Relaxed structures: R-3m LaCuO2(01-12) on P21/c ZrO2(111)

2 cells of LaCuO2(01-12) on 1 of ZrO2(111), with [2-201] along [1-10]; the film is strained by +4.5% and +2.2% in the plane and −3.3% along its normal. The learned potential PET-MAD placed the film on the substrate, for up to three pairs of terminations. DFT then relaxed up to 6 Å on each side of the interface, with the rest of the substrate held and the rest of the film rigid, and the same atoms of each slab alone.

The interface (12 Cu, 12 La, 80 O and 28 Zr atoms), relaxed in r2SCAN+rVV10:
132
Lattice="7.3268 0 0 -3.1161 6.7692 0 0 0 50.4" pbc="T T F"
O 6.12 1.42 7.135
O 3.183 2.11 7.393
O -2.032 6.332 7.446
O 1.492 5.473 7.643
Zr 2.836 0.128 8.141
Zr 3.321 6.472 8.079
Zr 5.083 2.649 8.325
Zr 1.758 3.42 8.404
O 3.682 4.296 8.738
O -0.312 3.42 8.784
O 4.784 0.867 9.256
O 1.815 1.546 9.396
O -0.542 5.911 9.924
O 3.845 6.562 10.125
O 1.681 4.109 10.351
O 5.112 3.119 10.543
Zr -0.352 4.11 10.863
Zr 3.597 4.585 10.98
Zr 1.525 0.549 11.15
Zr 5.427 1.004 11.26
O -0.002 1.996 11.59
O 3.427 0.969 11.783
O -1.9 5.327 11.989
O 2.567 6.011 12.249
O 3.112 3.557 12.712
O 0.249 4.26 12.969
O 5.359 1.884 13.204
O 1.463 0.828 13.38
Zr 3.37 1.805 13.748
Zr -0.054 2.285 13.826
Zr 2.122 4.997 13.985
Zr -1.303 5.477 14.062
O 0.605 6.454 14.43
O 4.035 5.398 14.606
O 1.819 3.022 14.842
O -1.045 3.725 15.098
O -0.495 1.243 15.552
O 3.968 1.947 15.809
O -1.365 6.34 16.044
O 2.066 5.284 16.22
Zr 3.973 6.261 16.588
Zr 0.549 6.74 16.666
Zr 5.84 2.684 16.825
Zr 2.417 3.163 16.902
O 4.324 4.141 17.27
O 0.428 3.085 17.446
O 5.538 0.708 17.682
O 2.674 1.412 17.939
O 0.108 5.699 18.392
O -2.756 6.403 18.648
O 2.355 4.026 18.884
O 5.785 2.97 19.06
Zr 0.366 3.948 19.428
Zr 4.268 4.427 19.506
Zr 2.233 0.371 19.665
Zr 6.136 0.85 19.742
O 0.716 1.828 20.11
O 4.147 0.771 20.286
O -1.186 5.164 20.522
O 3.277 5.868 20.778
O 3.843 3.396 21.235
O 0.956 4.083 21.496
O 6.079 1.687 21.729
O 2.168 0.658 21.905
Zr 4.091 1.61 22.268
Zr 0.641 2.113 22.362
Zr 2.785 4.847 22.477
Zr -0.565 5.309 22.589
O 1.269 6.279 22.913
O 4.716 5.338 23.084
O 2.569 2.848 23.32
O -0.382 3.567 23.627
O 0.33 1.149 24.113
O 4.712 1.714 24.332
O 2.699 5.13 24.721
O -0.631 6.118 24.716
Zr -2.684 6.035 24.996
Zr 3.181 2.995 25.291
Zr -0.714 2.532 25.445
Zr 1.214 6.626 25.411
O 4.937 4.039 25.715
O 1.198 3.073 25.977
O 6.419 0.448 26.139
O 3.503 1.479 26.532
O 1.045 5.876 27.372
O -0.968 2.713 27.617
Cu 2.667 0.083 28.041
Cu 4.908 3.728 28.155
La 1.161 3.573 28.3
La 6.23 0.327 28.471
O 3.415 4.63 28.719
O 1.23 0.998 28.765
O 1.377 3.404 30.704
O 6.58 0.041 30.839
La 1.528 0.952 31.158
La 3.626 4.366 31.158
Cu -0.047 4.355 31.267
Cu 5.161 0.989 31.384
O 3.71 1.961 31.761
O -1.489 5.313 31.759
O 1.415 1.03 33.605
O 3.52 4.415 33.605
Cu -0.025 2.002 34.17
La 3.635 2.003 34.174
La -1.586 5.387 34.174
Cu 2.081 5.387 34.17
O 5.863 2.971 34.742
O 0.642 6.356 34.742
O 3.514 2.044 36.591
O -1.708 5.429 36.591
Cu 2.074 3.017 37.156
La 5.734 3.017 37.16
La 0.512 6.402 37.16
Cu 4.179 6.401 37.156
O 5.856 0.601 37.728
O 0.635 3.985 37.728
O 5.755 3.007 39.578
O 0.533 6.391 39.578
Cu 2.207 0.58 40.091
Cu 4.312 3.965 40.091
La 5.837 0.605 40.153
La 0.616 3.989 40.153
O 0.778 1.537 40.67
O 2.883 4.921 40.67
O 5.914 0.554 42.548
O 0.693 3.938 42.548
Cu 4.442 1.532 42.945
Cu -0.78 4.917 42.945
La 0.923 1.442 42.987
La 3.028 4.826 42.987
O 2.991 2.507 43.332
O -2.231 5.891 43.332

The strained slab of R-3m LaCuO2(01-12) alone (12 Cu, 12 La and 24 O atoms), relaxed in r2SCAN+rVV10:
48
Lattice="7.3268 0 0 -3.1161 6.7692 0 0 0 28.8" pbc="T T F"
O -0.86 2.446 6.686
O 1.245 5.831 6.686
Cu 2.913 0.026 7.099
La 6.433 0.12 7.065
Cu 5.019 3.41 7.098
La 1.211 3.505 7.065
O 1.446 1.005 7.487
O 3.552 4.389 7.485
O 6.559 0.038 9.386
O 1.338 3.424 9.386
La 1.5 0.972 9.906
Cu 5.129 0.994 9.948
Cu -0.092 4.38 9.948
La 3.607 4.356 9.905
O 3.698 1.949 10.478
O -1.523 5.335 10.478
O 1.474 0.981 12.332
O 3.579 4.365 12.332
Cu 0.035 1.953 12.897
La 3.694 1.953 12.901
La -1.527 5.338 12.901
Cu 2.14 5.338 12.897
O 5.922 2.922 13.469
O 0.701 6.306 13.469
O 3.573 1.995 15.318
O -1.649 5.38 15.318
Cu 2.133 2.967 15.883
La 5.793 2.968 15.887
La 0.571 6.352 15.887
Cu 4.238 6.352 15.883
O 5.915 0.551 16.455
O 0.694 3.936 16.455
O 5.814 2.957 18.305
O 0.592 6.342 18.305
Cu 2.266 0.531 18.819
Cu 4.371 3.916 18.819
La 5.896 0.556 18.881
La 0.675 3.94 18.881
O 0.837 1.487 19.398
O 2.942 4.872 19.398
O 5.973 0.504 21.275
O 0.752 3.889 21.275
La 0.982 1.392 21.714
Cu 4.501 1.483 21.672
La 3.087 4.777 21.714
Cu -0.721 4.867 21.672
O 3.05 2.457 22.06
O -2.172 5.842 22.06
